Relaxed structures: amorphous SiO2/HfO2 with an oxide layer of 75% Ta and 25% Te

Each slab has the added oxide between SiO2 below and HfO2 above. Learned potentials melted, quenched and relaxed it. DFT then relaxed only its middle, for up to 12 steps.

A slab (Hf24O115Si24Ta6Te2), relaxed in r2SCAN:
171
Lattice="10.5 0 0 0 10.5 0 0 0 30" pbc="T T F"
O 7.487 4.775 5.27
O 4.785 4.361 5.38
O 6.222 2.207 5.543
O 2.153 3.563 5.739
O 9.976 4.324 5.704
O 9.567 6.902 5.736
Si 6.265 3.812 5.829
O 0.274 1.742 6.029
Si 8.825 5.439 6.033
O 1.538 8.068 5.956
O 9.984 9.557 6.125
O 6.051 10.086 6.103
O 8.296 1.01 6.196
Si 0.625 3.317 6.274
Si 3.409 4.463 6.262
O 2.889 5.972 6.284
O 4.306 8.141 6.359
Si 6.728 1.001 6.526
Si 10.488 8.053 6.473
Si 9.77 0.587 6.617
Si 2.859 7.511 6.724
Si 5.507 8.925 7.106
O 6.395 3.799 7.449
O 8.242 5.737 7.52
O 6.797 7.999 7.544
O 0.604 3.731 7.828
O 3.838 4.085 7.797
O 0.049 7.833 8.125
O 9.853 0.628 8.224
O 6.477 1.127 8.154
Si 7.15 6.618 8.337
O 2.609 7.785 8.308
O 4.895 9.647 8.424
Si 5.287 4.387 8.459
O 5.663 5.964 8.525
Si 1.256 8.255 9.115
Si 5.844 0.153 9.285
O 1.529 1.882 9.266
Si 0.95 3.406 9.34
O 1.385 9.848 9.306
Si 0.471 0.658 9.403
O 7.891 6.742 9.751
O 5.245 3.684 9.892
O 10.016 3.378 10.113
O 6.962 9.805 10.102
O 4.985 1.045 10.296
O 1.942 4.264 10.315
O 0.83 7.775 10.623
O 10.239 0.888 10.841
Si 4.954 2.51 10.967
Si 7.849 6.421 11.34
Si 10.041 2.405 11.423
O 3.491 2.601 11.635
O 7.365 4.923 11.623
O 9.04 9.114 11.576
Si 7.389 9.207 11.551
Si 2.235 3.594 11.802
O 6.907 7.668 11.836
Si 10.195 7.975 11.796
O 9.366 6.591 11.944
O 6.085 2.673 12.089
O 8.675 2.589 12.204
O 0.883 2.81 12.26
Si 7.387 3.539 12.5
O 6.597 10.135 12.627
O 2.644 4.623 12.976
O 0.524 8.33 13.194
O 3.951 6.835 13.71
Te 2.235 9.079 13.659
O 7.396 3.87 14.037
Si 6.415 10.06 14.249
O 1.658 0.276 14.27
O 6.691 6.525 14.321
Ta 3.532 5.074 14.606
Si 5.279 7.235 14.618
O 5.375 8.842 14.643
O 7.945 9.638 14.652
O 4.836 3.797 14.95
O 5.805 0.858 14.972
Hf 6.672 4.892 15.539
O 2.351 8.754 15.508
O 8.84 1.35 15.81
O 2.81 1.97 15.785
O 2.229 4.728 15.846
O 4.801 6.198 15.863
O 8.823 4.727 16.001
O 9.338 7.989 16.212
Ta 2.114 0.199 16.265
Ta 8.851 9.931 16.264
Hf 5.052 1.927 16.503
O 6.823 3.053 16.655
O 0.169 3.067 16.76
O 0.292 10.322 16.872
O 3.845 0.034 17.043
Ta 8.774 2.832 16.965
Ta 9.195 6.342 17.036
Ta 1.996 3.245 17.171
O 7.236 6.04 17.303
O 7.374 9.922 17.279
O 0.427 5.913 17.494
O 3.945 3.449 17.564
O 1.875 1.427 18.043
O 5.669 1.19 18.347
O 8.892 1.516 18.428
O 8.737 4.07 18.715
O 1.929 4.204 18.841
O 9.077 6.67 19.047
O 9.196 9.533 18.991
O 2.066 9.623 18.999
Hf 0.315 0.35 19.132
O 5.784 4.075 19.06
Hf 3.882 4.987 19.115
O 5.273 6.537 19.074
Hf 3.95 0.16 19.197
Hf 7.341 0.214 19.232
Hf 7.188 5.52 19.299
O 5.612 9.311 19.396
Hf 0.609 5.706 19.512
O 2.518 6.627 19.66
O 4.088 1.676 20.386
O 0.086 1.788 20.384
O 7.324 1.847 20.515
Hf 9.098 3.036 20.54
O 7.176 7.227 20.608
Te 5.335 7.818 20.596
Hf 9.058 8.299 20.586
Hf 1.971 8.399 20.62
Hf 5.593 2.898 20.667
O 0.305 7.22 20.818
O 10.492 4.51 20.94
O 4.09 4.486 20.966
O 3.681 9.551 20.998
O 0.343 9.688 20.959
O 7.607 9.753 21.019
O 7.398 4.448 21.054
O 2.107 3.273 22.686
O 5.609 3.27 22.684
O 9.104 3.272 22.683
O 2.111 8.523 22.69
O 5.604 8.521 22.684
O 9.106 8.521 22.686
O 5.604 0.549 22.883
O 9.106 0.548 22.88
O 2.106 0.551 22.882
O 2.107 5.801 22.88
O 5.607 5.799 22.878
O 9.107 5.8 22.881
Hf 0.356 4.688 23.168
Hf 3.856 4.687 23.166
Hf 7.356 4.687 23.167
Hf 0.356 9.938 23.171
Hf 3.855 9.936 23.172
Hf 7.354 9.937 23.168
Hf 2.106 2.024 24.27
Hf 5.606 2.024 24.271
Hf 9.105 2.025 24.268
Hf 2.108 7.272 24.272
Hf 5.607 7.273 24.268
Hf 9.107 7.273 24.271
O 0.353 3.32 24.642
O 3.857 3.319 24.642
O 7.356 3.321 24.645
O 0.355 8.569 24.646
O 3.859 8.568 24.648
O 7.354 8.57 24.643
O 0.355 0.879 24.695
O 3.854 0.877 24.697
O 7.356 0.878 24.693
O 0.357 6.127 24.695
O 3.858 6.126 24.693
O 7.357 6.128 24.692

A slab (Hf24O115Si24Ta6Te2), relaxed in r2SCAN:
171
Lattice="10.5 0 0 0 10.5 0 0 0 30" pbc="T T F"
O 8.751 1.072 5.226
O 0.899 1.515 5.343
O 9.747 3.645 5.434
O 7.981 8.925 5.504
O 6.188 0.344 5.704
O 9.071 6.394 5.71
O 3.649 1.097 5.758
Si 9.928 2.061 5.814
Si 7.746 10.481 5.944
O 7.373 4.471 6.083
Si 8.949 4.845 6.215
Si 2.13 1.106 6.342
Si 8.864 7.868 6.385
O 10.311 8.581 6.465
Si 5.07 1.144 6.556
O 5.533 2.681 6.723
O 1.906 10.106 6.918
Si 6.373 3.944 7.233
O 9.815 1.931 7.443
O 8.029 0.079 7.549
O 2.064 2.247 7.475
O 5.334 5.141 7.574
Si 0.784 9.171 7.601
O 9.45 4.824 7.772
O 8.181 7.773 7.87
O 4.922 0.519 8.057
O 1.421 7.861 8.287
Si 9.256 0.728 8.382
O 7.304 3.575 8.527
O 10.433 10.126 8.614
O 3.167 4.187 8.723
Si 4.35 5.271 8.843
Si 2.384 2.801 8.938
O 3.718 6.763 8.922
Si 8.497 4.576 9.102
O 7.739 5.944 9.521
Si 2.201 7.087 9.461
Si 8.114 7.505 9.5
Si 4.541 0.789 9.572
O 3.171 1.624 9.729
O 1.098 3.133 9.791
O 8.761 1.212 9.855
O 1.365 5.818 10.057
O 4.521 9.783 10.105
O 9.54 7.994 10.165
O 5.652 1.713 10.261
O 9.554 4.425 10.308
O 5.059 5.107 10.276
Si 0.631 4.453 10.592
O 2.443 8.141 10.646
O 7.004 8.072 10.6
O 7.22 3.771 11.028
Si 3.711 8.95 11.199
Si 8.687 0.999 11.481
Si 6.321 2.461 11.497
Si 5.993 4.752 11.515
Si 9.752 8.689 11.639
O 8.743 9.925 11.783
O 4.688 7.873 11.869
Si 6.28 7.653 12.018
O 0.667 9.322 12.057
O 7.262 1.391 12.207
O 9.747 1.933 12.211
O 0.955 4.144 12.154
O 3.2 10.113 12.197
O 5.316 3.464 12.348
O 6.465 6.047 12.324
O 9.344 7.463 12.629
Si 1.773 10.105 12.957
O 1.386 1.107 13.338
O 6.65 8.389 13.42
Ta 0.441 2.825 13.46
O 9.502 4.138 14.043
O 2.08 9.136 14.25
Te 9.296 6.947 14.461
O 1.751 3.266 14.762
O 0.65 6.854 14.768
O 9.861 2.007 15.163
Te 8.27 3.212 15.237
O 9.536 8.702 15.246
Hf 6.004 8.636 15.308
Ta 0.981 8.698 15.688
O 8.046 4.893 16.117
O 4.464 7.725 16.118
O 6.248 10.454 16.065
O 0.856 10.485 16.151
Si 2.121 3.693 16.259
O 2.141 5.307 16.279
O 7.247 7.537 16.25
O 3.584 3.188 16.719
O 8.451 2.475 17.124
Hf 10.252 1.267 17.184
Hf 3.303 6.509 17.249
O 1.891 8.073 17.245
O 1.113 2.963 17.352
O 5.071 5.306 17.363
Hf 6.93 5.952 17.425
O 8.702 0.023 17.485
Ta 7.028 0.812 17.577
O 5.839 2.439 17.584
Ta 4.548 3.518 18.341
O 2.862 4.788 18.786
O 7.551 4.719 18.938
O 0.627 10.136 18.865
O 6.281 10.105 18.876
O 6.587 7.156 19.065
O 10.232 1.975 19.244
O 3.466 7.254 19.206
O 3.4 2.249 19.287
O 0.278 7.358 19.273
O 3.445 9.74 19.336
O 7.404 1.835 19.353
O 10.252 4.455 19.427
Hf 1.514 3.257 19.535
Ta 1.657 8.66 19.533
Hf 5.129 8.53 19.687
Ta 8.668 3.284 19.774
O 5.08 4.598 20.082
Hf 10.356 0.415 20.736
Hf 3.414 5.724 20.694
Hf 6.968 5.856 20.713
Hf 10.498 6.032 20.744
O 8.665 9.918 20.738
Hf 6.982 0.469 20.832
Hf 3.55 0.726 20.786
O 1.72 4.601 21.026
O 1.677 1.826 21.104
O 1.536 9.687 21.136
O 5.207 1.773 21.232
O 8.351 4.363 21.24
O 8.671 6.916 21.165
O 5.176 7.02 21.215
O 1.804 7.144 21.195
O 5.278 9.745 21.194
O 8.812 1.917 21.292
O 3.446 0.684 22.878
O 6.949 0.683 22.879
O 10.444 0.689 22.881
O 3.444 5.932 22.883
O 6.945 5.934 22.881
O 10.452 5.94 22.886
O 3.447 3.21 23.075
O 6.949 3.21 23.075
O 10.447 3.217 23.072
O 3.447 8.459 23.077
O 6.949 8.46 23.076
O 10.449 8.465 23.075
Hf 1.695 2.099 23.361
Hf 5.196 2.097 23.363
Hf 8.699 2.097 23.364
Hf 1.697 7.347 23.369
Hf 5.197 7.346 23.366
Hf 8.699 7.348 23.365
Hf 3.446 4.681 24.466
Hf 6.948 4.681 24.464
Hf 10.448 4.683 24.467
Hf 3.448 9.933 24.463
Hf 6.949 9.932 24.464
Hf 10.448 9.935 24.465
O 1.696 0.727 24.834
O 5.197 0.725 24.835
O 8.695 0.726 24.839
O 1.697 5.976 24.846
O 5.196 5.974 24.839
O 8.694 5.975 24.836
O 1.695 3.533 24.89
O 5.198 3.533 24.889
O 8.699 3.534 24.892
O 1.697 8.787 24.893
O 5.198 8.784 24.889
O 8.699 8.784 24.892

A slab (Hf24O115Si24Ta6Te2), relaxed in r2SCAN:
171
Lattice="10.5 0 0 0 10.5 0 0 0 30" pbc="T T F"
O 8.5 3.417 5.091
O 6.526 1.433 5.609
Si 7.221 2.867 6.01
O 3.839 0.305 6.179
O 5.876 3.805 6.223
Si 9.366 3.855 6.48
Si 5.399 0.698 6.575
O 9.153 5.465 6.632
O 0.466 3.497 6.7
O 6.089 9.77 6.843
O 1.533 9.385 7.03
Si 2.679 0.043 7.326
O 3.312 3.668 7.323
O 8.234 2.994 7.362
O 7.688 7.738 7.421
Si 4.943 3.433 7.534
O 1.906 1.447 7.558
Si 1.785 3.06 7.625
O 5.182 1.82 7.766
Si 8.811 6.591 7.753
O 10.291 7.312 7.946
Si 6.584 8.789 8.01
Si 1.046 8.331 8.209
O 5.242 8.067 8.633
O 5.672 4.279 8.713
O 2.461 7.602 8.652
O 3.459 9.999 8.672
O 8.081 5.749 8.951
O 1.367 3.552 9.122
O 7.314 9.8 9.059
Si 3.756 8.474 9.204
O 0.505 9.265 9.423
O 9.762 2.494 10.082
Si 5.859 4.466 10.313
Si 0.431 3.563 10.399
O 10.117 4.959 10.472
Si 8.523 5.298 10.466
O 5.47 6.014 10.61
O 7.41 4.142 10.702
Si 7.511 9.856 10.674
O 3.833 8.155 10.78
O 7.72 0.94 10.935
O 8.828 8.923 10.936
Si 10.36 9.453 10.881
Si 9.121 1.63 11.27
O 4.984 3.558 11.316
O 10.202 0.45 11.445
Si 4.403 6.784 11.547
O 8.401 6.294 11.724
O 6.386 9.402 11.736
O 1.274 3.339 11.775
O 3.171 5.876 11.944
O 0.897 8.768 11.909
O 1.992 0.876 12.332
O 9.046 2.577 12.575
O 5.176 7.368 12.841
Si 1.969 2.393 12.931
Si 4.969 3.32 12.93
Te 1.38 6.237 12.902
Si 5.473 8.937 13.003
O 4.073 9.744 12.966
Ta 2.219 9.668 13.055
O 3.515 2.699 13.21
O 6.244 2.397 13.339
Si 8.599 6.194 13.35
O 7.966 4.742 13.843
O 8.035 7.655 13.825
O 5.169 4.624 13.892
O 10.135 6.144 13.855
O 2.025 7.758 13.908
Ta 7.981 2.806 14.105
O 8.115 0.669 14.233
O 2.122 5.076 14.225
O 1.13 2.408 14.294
O 6.04 9.205 14.498
Ta 8.081 9.379 14.741
O 1.776 10.155 14.756
O 9.353 2.798 15.432
O 9.846 9.022 15.399
Si 5.284 4.622 15.528
Si 0.443 2.572 15.768
O 6.479 3.433 15.881
O 3.844 3.868 15.991
Ta 1.639 8.656 16.038
Te 2.434 5.133 16.139
O 5.308 6.041 16.24
O 3.405 8.209 16.259
O 0.999 3.992 16.433
O 0.6 7.11 16.435
O 7.577 9.038 16.511
Hf 5.365 8.627 16.66
O 0.796 1.463 16.832
O 4.917 10.384 17.148
O 8.319 6.694 17.154
Ta 9.447 8.134 17.189
O 7.665 1.389 17.39
Si 6.965 2.863 17.393
O 0.928 9.438 17.532
O 7.977 3.906 18.017
O 5.714 2.659 18.416
O 5.584 7.863 18.487
O 2.929 2.056 18.646
O 9.119 9.494 18.597
Hf 1.294 0.863 18.732
O 2.842 4.805 18.842
O 10.092 7.212 18.849
O 2.721 7.3 18.917
Hf 4.535 0.77 19.005
Hf 8.278 5.696 18.964
O 2.899 10.079 18.965
Ta 8.143 0.659 19.131
O 9.854 1.55 19.095
O 10.105 4.674 19.054
O 6.271 5.289 19.19
Hf 4.477 6.164 19.247
O 6.406 10.33 19.227
Hf 1.18 5.992 19.456
O 7.932 7.427 20.235
Hf 2.901 3.291 20.336
O 7.83 2.126 20.354
Hf 9.859 3.195 20.404
Hf 6.242 3.539 20.351
Hf 6.254 8.634 20.387
Hf 2.769 8.688 20.41
O 1.191 2.191 20.457
Hf 9.804 8.555 20.459
O 4.647 2.199 20.603
O 0.908 9.922 20.594
O 8.152 4.601 20.841
O 4.492 4.738 20.843
O 4.575 7.428 20.763
O 4.532 9.957 20.832
O 1.194 4.653 20.941
O 1.05 7.395 20.876
O 8.233 9.969 20.884
O 2.824 3.539 22.519
O 6.321 3.542 22.522
O 9.827 3.546 22.517
O 2.826 8.79 22.51
O 6.326 8.794 22.515
O 9.825 8.796 22.518
O 2.827 0.817 22.713
O 6.328 0.821 22.707
O 9.827 0.822 22.705
O 2.825 6.064 22.706
O 6.327 6.069 22.709
O 9.824 6.073 22.716
Hf 4.575 4.95 23
Hf 1.072 4.954 23.001
Hf 8.076 4.956 23.003
Hf 1.076 10.204 22.997
Hf 4.577 10.204 22.997
Hf 8.077 10.205 22.997
Hf 2.826 2.288 24.103
Hf 6.327 2.287 24.103
Hf 9.828 2.289 24.099
Hf 2.827 7.538 24.094
Hf 6.327 7.54 24.098
Hf 9.826 7.543 24.103
O 1.075 1.139 24.526
O 4.579 1.141 24.524
O 8.077 1.139 24.525
O 1.072 3.581 24.475
O 4.572 3.583 24.479
O 8.078 3.581 24.473
O 1.078 6.392 24.527
O 4.576 6.391 24.52
O 8.074 6.393 24.532
O 1.078 8.833 24.469
O 4.575 8.832 24.468
O 8.075 8.835 24.471

A slab (Hf24O115Si24Ta6Te2), relaxed in r2SCAN:
171
Lattice="10.5 0 0 0 10.5 0 0 0 30" pbc="T T F"
O 1.021 2.878 5.44
O 8.848 3.365 5.42
O 9.662 0.844 5.571
O 3.728 3.622 5.606
O 1.872 5.429 5.627
O 8.555 5.945 5.65
O 8.934 8.699 5.567
O 5.6 1.878 5.908
O 6.349 4.383 5.902
Si 10.038 2.383 5.96
Si 2.183 3.877 6.035
Si 7.954 4.515 6.166
O 3.03 7.819 6.254
Si 8.817 10.15 6.302
Si 5.149 3.364 6.354
Si 9.135 7.288 6.369
O 4.617 9.996 6.423
O 7.244 10.468 6.419
O 0.26 7.228 6.547
Si 1.817 6.752 6.582
Si 5.798 0.552 6.799
Si 4.233 8.568 7.089
O 5.679 7.827 7.284
O 10.024 2.492 7.588
O 2.139 3.711 7.656
O 8.223 7.359 7.728
O 8.171 4.303 7.782
O 9.385 9.998 7.803
O 4.959 3.397 7.982
O 2.187 6.271 8.094
O 5.723 0.973 8.381
Si 9.48 3.697 8.53
Si 6.803 7.678 8.453
O 0.044 4.913 8.632
O 3.749 8.803 8.603
O 1.15 9.013 8.601
Si 1.66 4.864 8.689
Si 5.084 2.261 9.092
Si 10.202 9.527 9.085
O 6.581 6.411 9.358
O 7.049 8.971 9.431
O 3.564 1.967 9.547
Si 2.534 8.945 9.631
O 8.871 3.147 9.944
O 9.866 8.024 9.905
O 9.261 10.443 10.125
O 6.121 2.734 10.196
O 1.97 4.466 10.216
O 2.896 10.272 10.523
O 2.488 7.598 10.569
Si 7.826 9.771 10.616
Si 2.645 1.407 10.741
O 4.612 5.867 10.727
O 1.018 1.339 10.926
Si 7.511 3.259 10.854
Si 6.234 6.007 10.865
O 7.225 4.789 11.179
O 6.749 0.242 11.287
Si 3.522 6.769 11.542
O 2.951 2.679 11.842
Si 2.171 4.13 11.792
Te 9.946 7.934 11.812
O 0.692 9.341 11.769
O 8.334 8.873 11.932
O 6.544 6.986 12.083
Si 0.661 0.434 12.286
O 7.591 2.467 12.255
O 2.826 5.521 12.371
Si 6.699 1.168 12.64
O 4.164 7.765 12.592
O 0.936 4.089 12.874
O 9.827 0.77 13.029
O 5.133 1.483 12.98
O 2.065 0.504 13.136
Ta 5.592 7.033 13.819
O 7.306 0.419 13.91
Ta 3.65 0.955 14.08
O 5.897 5.206 14.226
O 0.756 6.702 14.298
O 10.101 9.047 14.476
Te 1.396 5.023 14.582
O 6.885 8.008 14.633
Ta 8.961 0.014 14.768
O 4.278 9.982 14.873
O 4.158 7.158 15.116
O 3.119 2.048 15.415
O 10.36 4.214 15.367
O 9.858 1.437 15.629
Si 5.801 4.753 15.828
O 4.312 4.213 16.094
O 6.853 3.584 16.241
Hf 0.379 8.055 16.173
O 8.217 9.751 16.304
O 9.284 6.968 16.435
Hf 4.009 8.611 16.391
Hf 7.461 7.633 16.625
O 2.124 9.367 16.553
O 6.263 6.058 16.682
Ta 10.077 2.936 16.752
O 1.586 6.61 17.012
O 6.381 1.187 17.081
O 5.817 8.936 17.148
Hf 3.366 2.929 17.322
O 1.252 2.942 17.423
O 8.916 4.001 17.832
O 10.497 9.075 17.929
Ta 7.044 2.758 18.005
O 8.82 1.558 18.085
O 3.396 0.955 18.191
Hf 7.091 10.241 18.235
O 5.064 3.026 18.427
O 3.445 8.048 18.352
O 3.189 4.765 18.483
O 7.975 8.295 18.483
Hf 1.964 9.756 18.631
Ta 1.957 6.271 18.852
O 0.406 5.333 19.249
O 6.923 4.227 19.392
O 0.926 0.729 19.454
O 6.688 1.451 19.539
O 1.174 7.92 19.662
Hf 9.601 8.221 19.696
O 5.719 9.748 19.658
Hf 8.993 4.755 19.757
O 5.714 6.486 19.756
Hf 4.607 1.151 19.871
Hf 9.662 1.171 19.936
Hf 4.819 4.688 19.869
Hf 4.689 8.085 19.984
O 8.727 9.957 20.305
O 3.261 6.366 20.426
O 8.662 6.573 20.41
O 3.284 9.936 20.373
O 3.722 2.909 20.499
O 8.976 2.944 20.486
O 4.612 1.196 22.073
O 9.859 1.194 22.053
O 4.61 4.695 22.072
O 9.86 4.689 22.057
O 4.612 8.191 22.071
O 9.86 8.194 22.055
O 7.332 8.19 22.247
O 2.084 1.193 22.26
O 7.331 1.19 22.257
O 2.086 4.689 22.263
O 7.33 4.691 22.25
O 2.087 8.194 22.262
Hf 8.448 2.941 22.535
Hf 8.45 6.44 22.535
Hf 8.448 9.94 22.534
Hf 3.202 2.941 22.558
Hf 3.203 6.442 22.555
Hf 3.2 9.943 22.555
Hf 0.607 1.19 23.643
Hf 0.612 4.688 23.645
Hf 0.611 8.191 23.643
Hf 5.869 8.188 23.65
Hf 5.867 1.189 23.654
Hf 5.867 4.69 23.652
O 4.573 2.944 24.032
O 9.817 2.94 24.01
O 4.571 6.442 24.031
O 9.818 6.441 24.009
O 4.571 9.943 24.026
O 9.815 9.946 24.009
O 1.759 2.938 24.079
O 7.015 2.941 24.068
O 1.758 6.441 24.072
O 7.016 6.44 24.066
O 1.757 9.941 24.076
O 7.015 9.935 24.068

A slab (Hf24O115Si24Ta6Te2), relaxed in r2SCAN:
171
Lattice="10.5 0 0 0 10.5 0 0 0 30" pbc="T T F"
O 0.058 4.29 5.184
O 0.013 8.662 5.176
O 9.067 2.102 5.292
O 8.322 10.027 5.254
O 1.52 6.485 5.426
O 8.272 7.332 5.449
O 2.605 4.09 5.549
O 2.578 8.879 5.515
O 6.614 1.457 5.573
O 8.034 4.657 5.646
Si 9.034 8.709 5.825
Si 8.101 0.973 5.928
Si 9.26 3.594 5.853
Si 1.323 4.971 5.923
Si 1.286 8.006 5.904
O 4.821 10.1 5.939
O 4.25 2.17 6.033
O 4.728 7.453 6.07
Si 5.319 1.043 6.429
O 4.949 4.838 6.371
Si 3.943 8.838 6.366
Si 3.852 3.66 6.461
Si 8.076 6.075 6.453
Si 5.199 6.271 7.076
O 6.773 6.34 7.337
O 9.126 8.83 7.45
O 9.481 3.463 7.47
O 9.29 6.03 7.534
O 1.049 8.034 7.516
O 8.233 0.871 7.551
O 1.112 4.947 7.551
O 3.565 8.89 7.945
O 5.707 0.946 8.019
O 3.523 3.583 8.021
Si 10.117 4.784 8.174
O 4.507 6.543 8.523
Si 10.39 8.672 8.452
Si 7.152 0.854 8.77
O 1.491 1.993 8.798
O 0.586 10.061 8.834
Si 3.886 7.871 9.162
Si 2.702 3.033 9.273
O 9.923 4.762 9.745
O 9.97 7.803 9.719
Si 0.909 0.79 9.786
O 7.139 2.194 9.772
O 7.676 10.21 9.789
O 2.506 7.738 9.998
O 2.118 4.281 10.133
O 5.051 8.233 10.235
O 3.721 2.272 10.275
O 9.989 0.964 10.575
O 2.036 0.474 10.92
Si 8.669 0.107 11.043
O 4.705 0.043 11.143
Si 9.512 4.817 11.305
Si 9.82 7.869 11.324
Si 3.494 1.087 11.361
Si 7.255 2.538 11.377
O 8.247 3.847 11.57
Si 2.234 7.713 11.599
Si 4.827 9.019 11.62
Si 1.908 4.654 11.687
O 9.26 6.39 11.732
O 8.926 9.16 11.729
O 7.938 1.17 12.028
O 2.198 6.184 12.047
O 0.763 8.258 11.961
O 0.358 4.312 12.094
O 5.907 2.714 12.236
O 3.438 8.518 12.323
O 3.01 3.941 12.593
O 6.049 8.79 12.66
O 3.591 1.481 12.914
Ta 4.425 3.161 13.557
O 5.512 4.705 13.818
O 7.811 6.821 14.444
Ta 6.614 8.544 14.435
O 8.459 9.257 14.591
O 7.781 3.616 14.826
Te 7.351 1.772 15.039
O 10.373 6.477 14.957
O 5.491 7.185 15.144
O 5.503 2.234 15.235
O 3.375 3.407 15.2
Ta 6.806 5.318 15.173
Te 1.224 5.173 15.277
O 5.845 10.006 15.331
O 2.626 6.29 15.737
Ta 9.361 7.98 15.685
O 5.234 4.962 16.382
O 0.324 8.739 16.476
O 3.13 8.75 16.537
O 7.775 1.516 16.834
O 7.665 5.29 16.831
Ta 4.276 3.248 16.907
Hf 4.274 6.798 16.889
O 0.687 4.84 17.006
O 8.079 8.054 16.983
Hf 4.522 10.08 17.016
O 3.498 1.482 17.246
O 5.465 8.368 17.414
O 3.229 4.273 17.959
Hf 1.684 8.546 18.006
O 5.871 3.013 18.138
O 6 0.151 18.434
O 2.993 6.919 18.555
Hf 6.923 4.857 18.701
O 5.457 6.279 18.713
Ta 7.25 1.638 18.788
O 0.521 7.029 18.792
Hf 6.968 8.062 18.779
O 0.816 10.16 18.762
O 1.115 2.994 18.945
Hf 1.514 5.146 18.887
O 3.408 9.9 18.865
Hf 2.176 1.249 19.019
O 8.226 3.35 19.107
O 8.079 6.453 19.227
O 8.997 1.096 19.364
O 8.607 8.846 19.708
O 10.285 4.918 20.048
O 3.646 1.681 20.147
Hf 9.967 2.903 20.183
O 5.516 8.494 20.188
Hf 4.127 6.849 20.425
Hf 9.7 6.947 20.384
Hf 4.822 10.477 20.425
Hf 9.98 10.098 20.468
O 6.479 1.325 20.578
O 6.706 4.945 20.716
O 2.631 5.295 20.712
O 0.875 1.142 20.782
O 0.403 8.484 21.028
O 2.97 8.068 21.262
O 8.687 2.551 21.803
O 0.637 3.175 22.014
O 3.609 0.162 22.061
O 0.314 6.302 22.159
O 8.612 7.43 22.21
O 5.195 6.644 22.326
O 8.784 10.26 22.266
O 6.099 10.018 22.407
Hf 1.988 1.467 22.607
Hf 1.702 4.813 22.572
Hf 6.687 5.125 22.593
Hf 7.129 1.364 22.675
O 5.992 3.203 22.748
Hf 1.594 8.074 22.829
O 1.136 10.043 22.944
O 3.015 3.363 23.099
Hf 7.266 8.547 23.355
Hf 9.686 3.049 23.518
O 8.32 4.544 23.639
O 2.631 6.269 23.578
Hf 9.475 6.356 23.735
Hf 4.474 10.184 23.81
O 7.197 6.62 24.041
O 3.178 8.597 24.036
Hf 9.859 10.327 23.976
O 0.507 1.599 24.128
Hf 4.485 6.857 24.141
O 8.509 1.505 24.183
Hf 4.601 2.954 24.181
O 0.282 4.737 24.16
O 0.058 8.017 24.221
O 3.279 1.246 24.34
O 5.793 1.264 24.301
O 5.563 8.57 24.574
O 4.932 4.904 24.655
O 8.325 9.305 24.748
